Relaxed structures: ZnAlPS

The outermost plane of P on both faces of a (11-20) film of ZnAlPS was replaced by N, As or Sb. The film has 28 atoms in its cell. They relaxed, at the in-plane lattice that an earlier step gave it.

A (11-20) film of ZnAlPS, about 13 Å thick (on the ordered crystal's own axes), relaxed in PBEsol (our DFT code):
28
Lattice="6.6128 0.0003 0 -2.2233 6.2576 0 0 0 24.4994" pbc="T T F"
P 3.217 2.424 6.239
S -1.021 5.483 6.469
Al 3.124 0.259 6.961
Zn 5.216 3.255 6.97
Al 2.3 3.076 8.293
P 2.307 5.43 8.427
Zn -2.13 6.239 8.382
S 0.113 2.332 8.457
P 3.347 2.327 10.294
S -0.982 5.464 10.336
Al 1.197 6.237 10.349
Zn -1.067 3.094 10.365
S 0.109 2.33 12.25
Al 2.29 3.095 12.25
P 2.293 5.44 12.25
Zn -2.133 6.222 12.25
Zn -1.067 3.094 14.134
P 3.347 2.327 14.205
S -0.982 5.464 14.164
Al 1.197 6.237 14.15
S 0.113 2.332 16.042
P 2.307 5.43 16.072
Zn -2.13 6.239 16.118
Al 2.3 3.076 16.206
Al 3.124 0.259 17.539
Zn 5.216 3.255 17.529
S -1.021 5.483 18.03
P 3.217 2.424 18.26

A (11-20) film of ZnAlPS, about 13 Å thick (on the ordered crystal's own axes), relaxed in r2SCAN (our DFT code):
28
Lattice="6.6128 0.0003 0 -2.2233 6.2576 0 0 0 24.4994" pbc="T T F"
P 3.222 2.415 6.231
S -1.013 5.486 6.424
Al 3.129 0.246 6.904
Zn 5.235 3.25 6.909
Al 2.302 3.079 8.279
Zn -2.143 6.236 8.347
S 0.119 2.338 8.429
P 2.287 5.433 8.404
P 3.341 2.328 10.289
S -0.979 5.471 10.32
Al 1.195 6.239 10.339
Zn -1.069 3.092 10.354
S 0.118 2.336 12.25
Al 2.293 3.098 12.25
P 2.278 5.442 12.25
Zn -2.142 6.218 12.25
Zn -1.069 3.092 14.146
P 3.341 2.328 14.211
S -0.979 5.471 14.18
Al 1.195 6.239 14.16
S 0.119 2.338 16.07
P 2.287 5.433 16.096
Al 2.302 3.079 16.22
Zn -2.143 6.236 16.152
Al 3.129 0.246 17.595
Zn 5.235 3.25 17.59
S -1.013 5.486 18.076
P 3.222 2.415 18.268

A (11-20) film of ZnAlPS, about 13 Å thick (on the ordered crystal's own axes), relaxed in LDA (CP2K):
28
Lattice="6.6128 0.0003 0 -2.2233 6.2576 0 0 0 24.4994" pbc="T T F"
P 3.228 2.413 6.332
S -1.018 5.482 6.565
Al 3.125 0.251 7.024
Zn 5.22 3.261 7.045
Al 2.297 3.078 8.351
Zn -2.14 6.247 8.446
S 0.118 2.33 8.508
P 2.305 5.426 8.473
P 3.35 2.323 10.325
Zn -1.07 3.101 10.39
S -0.98 5.463 10.366
Al 1.191 6.24 10.373
S 0.112 2.328 12.25
Al 2.284 3.1 12.25
P 2.292 5.437 12.25
Zn -2.142 6.228 12.25
Zn -1.07 3.101 14.11
S -0.98 5.463 14.133
Al 1.191 6.24 14.127
P 3.35 2.323 14.175
S 0.118 2.33 15.991
P 2.305 5.426 16.026
Al 2.297 3.078 16.148
Zn -2.14 6.247 16.053
Al 3.125 0.251 17.475
Zn 5.22 3.261 17.455
S -1.018 5.482 17.934
P 3.228 2.413 18.168

A (11-20) film of ZnAlPS, about 13 Å thick (on the ordered crystal's own axes), with N for the outermost P, relaxed in PBEsol (our DFT code):
28
Lattice="6.6128 0.0003 0 -2.2233 6.2576 0 0 0 25.0295" pbc="T T F"
S -0.998 5.497 6.773
N 3.341 2.227 7.243
Al 3.109 0.439 7.326
Zn 4.99 3.219 7.325
Al 2.324 3.052 8.531
P 2.309 5.422 8.634
Zn 0.083 0.004 8.666
S 0.106 2.353 8.662
P 3.346 2.335 10.565
Zn -1.057 3.097 10.621
S -0.965 5.472 10.598
Al 1.224 6.235 10.6
S 0.117 2.338 12.515
Al 2.304 3.095 12.515
P 2.311 5.443 12.515
Zn -2.114 6.227 12.515
Zn -1.057 3.097 14.409
S -0.965 5.472 14.432
Al 1.224 6.235 14.429
P 3.346 2.335 14.464
Zn 0.083 0.004 16.364
S 0.106 2.353 16.367
P 2.309 5.422 16.396
Al 2.324 3.052 16.499
Al 3.109 0.439 17.703
Zn 4.99 3.219 17.704
N 3.341 2.227 17.786
S -0.998 5.497 18.257

A (11-20) film of ZnAlPS, about 13 Å thick (on the ordered crystal's own axes), with N for the outermost P, relaxed in r2SCAN (our DFT code):
28
Lattice="6.6128 0.0003 0 -2.2233 6.2576 0 0 0 25.0295" pbc="T T F"
S -0.986 5.51 6.727
N 3.34 2.222 7.231
Al 3.115 0.44 7.28
Zn 4.996 3.216 7.274
Al 2.33 3.049 8.514
Zn 0.071 0.003 8.632
S 0.112 2.359 8.633
P 2.294 5.423 8.61
P 3.341 2.332 10.561
Zn -1.06 3.092 10.611
S -0.961 5.477 10.582
Al 1.224 6.234 10.591
S 0.126 2.341 12.515
Al 2.308 3.094 12.515
P 2.298 5.441 12.515
Zn -2.12 6.22 12.515
Zn -1.06 3.092 14.419
S -0.961 5.477 14.448
Al 1.224 6.234 14.439
P 3.341 2.332 14.469
Zn 0.071 0.003 16.398
S 0.112 2.359 16.396
P 2.294 5.423 16.419
Al 2.33 3.049 16.516
Al 3.115 0.44 17.749
N 3.34 2.222 17.798
Zn 4.996 3.216 17.755
S -0.986 5.51 18.303

A (11-20) film of ZnAlPS, about 13 Å thick (on the ordered crystal's own axes), with N for the outermost P, relaxed in LDA (CP2K):
28
Lattice="6.6128 0.0003 0 -2.2233 6.2576 0 0 0 25.0295" pbc="T T F"
S -0.994 5.494 6.874
N 3.354 2.216 7.327
Al 3.115 0.437 7.388
Zn 4.999 3.21 7.403
Al 2.326 3.053 8.579
Zn 0.073 0.01 8.728
S 0.111 2.349 8.717
P 2.307 5.421 8.679
P 3.346 2.335 10.595
Zn -1.063 3.106 10.647
S -0.965 5.472 10.63
Al 1.214 6.241 10.624
S 0.118 2.338 12.515
Al 2.295 3.104 12.515
P 2.307 5.443 12.515
Zn -2.124 6.235 12.515
P 3.346 2.335 14.435
Zn -1.063 3.106 14.382
S -0.965 5.472 14.4
Al 1.214 6.241 14.406
Zn 0.073 0.01 16.302
S 0.111 2.349 16.313
P 2.307 5.421 16.35
Al 2.326 3.053 16.451
Al 3.115 0.437 17.642
Zn 4.999 3.21 17.626
N 3.354 2.216 17.703
S -0.994 5.494 18.156

A (11-20) film of ZnAlPS, about 13 Å thick (on the ordered crystal's own axes), with As for the outermost P, relaxed in PBEsol (our DFT code):
28
Lattice="6.6128 0.0003 0 -2.2233 6.2576 0 0 0 25.0295" pbc="T T F"
As 3.192 2.454 6.367
S -1.025 5.48 6.734
Al 3.129 0.237 7.204
Zn 5.253 3.252 7.223
Al 2.3 3.078 8.559
Zn -2.13 6.234 8.647
S 0.115 2.327 8.734
P 2.304 5.431 8.697
P 3.347 2.328 10.558
Zn -1.068 3.095 10.633
S -0.985 5.463 10.602
Al 1.192 6.238 10.615
S 0.109 2.329 12.515
Al 2.287 3.097 12.515
P 2.289 5.442 12.515
Zn -2.137 6.221 12.515
Zn -1.068 3.095 14.397
S -0.985 5.463 14.427
Al 1.192 6.238 14.415
P 3.347 2.328 14.471
S 0.115 2.327 16.296
P 2.304 5.431 16.332
Zn -2.13 6.234 16.383
Al 2.3 3.078 16.471
Al 3.129 0.237 17.826
Zn 5.253 3.252 17.806
S -1.025 5.48 18.295
As 3.192 2.454 18.662

A (11-20) film of ZnAlPS, about 13 Å thick (on the ordered crystal's own axes), with As for the outermost P, relaxed in r2SCAN (our DFT code):
28
Lattice="6.6128 0.0003 0 -2.2233 6.2576 0 0 0 25.0295" pbc="T T F"
As 3.197 2.445 6.36
S -1.018 5.483 6.688
Al 3.134 0.223 7.146
Zn 5.274 3.247 7.16
Al 2.3 3.082 8.546
Zn -2.143 6.23 8.613
S 0.121 2.333 8.705
P 2.284 5.435 8.673
P 3.341 2.329 10.553
Zn -1.07 3.093 10.621
S -0.982 5.47 10.587
Al 1.191 6.241 10.604
S 0.118 2.335 12.515
Al 2.291 3.101 12.515
P 2.274 5.445 12.515
Zn -2.145 6.218 12.515
Zn -1.07 3.093 14.409
S -0.982 5.47 14.443
Al 1.191 6.241 14.425
P 3.341 2.329 14.477
S 0.121 2.333 16.324
P 2.284 5.435 16.357
Zn -2.143 6.23 16.417
Al 2.3 3.082 16.483
Al 3.134 0.223 17.884
Zn 5.274 3.247 17.87
S -1.018 5.483 18.341
As 3.197 2.445 18.67

A (11-20) film of ZnAlPS, about 13 Å thick (on the ordered crystal's own axes), with As for the outermost P, relaxed in LDA (CP2K):
28
Lattice="6.6128 0.0003 0 -2.2233 6.2576 0 0 0 25.0295" pbc="T T F"
As 3.199 2.445 6.46
S -1.019 5.478 6.829
Al 3.131 0.23 7.267
Zn 5.257 3.259 7.298
Al 2.296 3.081 8.616
P 2.302 5.427 8.743
Zn -2.14 6.241 8.709
S 0.121 2.325 8.785
P 3.35 2.323 10.588
S -0.983 5.462 10.632
Al 1.187 6.241 10.639
Zn -1.072 3.102 10.657
S 0.111 2.328 12.515
Al 2.281 3.102 12.515
P 2.289 5.438 12.515
Zn -2.144 6.229 12.515
P 3.35 2.323 14.441
Zn -1.072 3.102 14.372
S -0.983 5.462 14.398
Al 1.187 6.241 14.391
S 0.121 2.325 16.244
P 2.302 5.427 16.286
Zn -2.14 6.241 16.321
Al 2.296 3.081 16.413
Zn 5.257 3.259 17.731
Al 3.131 0.23 17.763
S -1.019 5.478 18.201
As 3.199 2.445 18.569

A (11-20) film of ZnAlPS, about 13 Å thick (on the ordered crystal's own axes), with Sb for the outermost P, relaxed in PBEsol (our DFT code):
28
Lattice="6.6128 0.0003 0 -2.2233 6.2576 0 0 0 25.0295" pbc="T T F"
Sb 3.168 2.507 6.089
S -1.037 5.479 6.748
Al 3.144 0.182 7.153
Zn 5.33 3.244 7.188
Al 2.295 3.082 8.552
P 2.297 5.436 8.709
Zn -2.133 6.226 8.659
S 0.117 2.32 8.753
P 3.343 2.332 10.554
Zn -1.074 3.097 10.637
S -0.992 5.462 10.61
Al 1.181 6.243 10.616
S 0.105 2.329 12.515
Al 2.281 3.104 12.515
P 2.28 5.448 12.515
Zn -2.147 6.224 12.515
Zn -1.074 3.097 14.392
S -0.992 5.462 14.42
Al 1.181 6.243 14.413
P 3.343 2.332 14.476
S 0.117 2.32 16.277
P 2.297 5.436 16.321
Zn -2.133 6.226 16.37
Al 2.295 3.082 16.478
Zn 5.33 3.244 17.842
Al 3.144 0.182 17.877
S -1.037 5.479 18.281
Sb 3.168 2.507 18.94

A (11-20) film of ZnAlPS, about 13 Å thick (on the ordered crystal's own axes), with Sb for the outermost P, relaxed in r2SCAN (our DFT code):
28
Lattice="6.6128 0.0003 0 -2.2233 6.2576 0 0 0 25.0295" pbc="T T F"
Sb 3.172 2.497 6.068
S -1.032 5.481 6.708
Al 3.149 0.164 7.095
Zn 5.354 3.237 7.119
Al 2.294 3.089 8.539
Zn -2.144 6.222 8.628
S 0.122 2.327 8.723
P 2.278 5.441 8.684
P 3.338 2.333 10.547
Zn -1.076 3.096 10.624
S -0.989 5.47 10.595
Al 1.179 6.246 10.606
S 0.114 2.337 12.515
Al 2.285 3.108 12.515
P 2.265 5.451 12.515
Zn -2.155 6.223 12.515
Zn -1.076 3.096 14.405
S -0.989 5.47 14.434
Al 1.179 6.246 14.424
P 3.338 2.333 14.483
S 0.122 2.327 16.306
P 2.278 5.441 16.345
Zn -2.144 6.222 16.402
Al 2.294 3.089 16.49
Al 3.149 0.164 17.935
Zn 5.354 3.237 17.91
S -1.032 5.481 18.321
Sb 3.172 2.497 18.962

A (11-20) film of ZnAlPS, about 13 Å thick (on the ordered crystal's own axes), with Sb for the outermost P, relaxed in LDA (CP2K):
28
Lattice="6.6128 0.0003 0 -2.2233 6.2576 0 0 0 25.0295" pbc="T T F"
Sb 3.179 2.494 6.198
S -1.033 5.477 6.837
Al 3.143 0.169 7.215
Zn 5.336 3.254 7.261
Al 2.288 3.088 8.614
Zn -2.141 6.233 8.719
S 0.122 2.318 8.804
P 2.296 5.433 8.755
P 3.347 2.327 10.585
S -0.989 5.461 10.638
Al 1.175 6.247 10.64
Zn -1.078 3.104 10.661
S 0.108 2.328 12.515
Al 2.275 3.109 12.515
P 2.279 5.445 12.515
Zn -2.154 6.231 12.515
P 3.347 2.327 14.445
Zn -1.078 3.104 14.368
S -0.989 5.461 14.392
Al 1.175 6.247 14.389
S 0.122 2.318 16.225
P 2.296 5.433 16.275
Zn -2.141 6.233 16.311
Al 2.288 3.088 16.415
Al 3.143 0.169 17.815
Zn 5.336 3.254 17.768
S -1.033 5.477 18.193
Sb 3.179 2.494 18.831
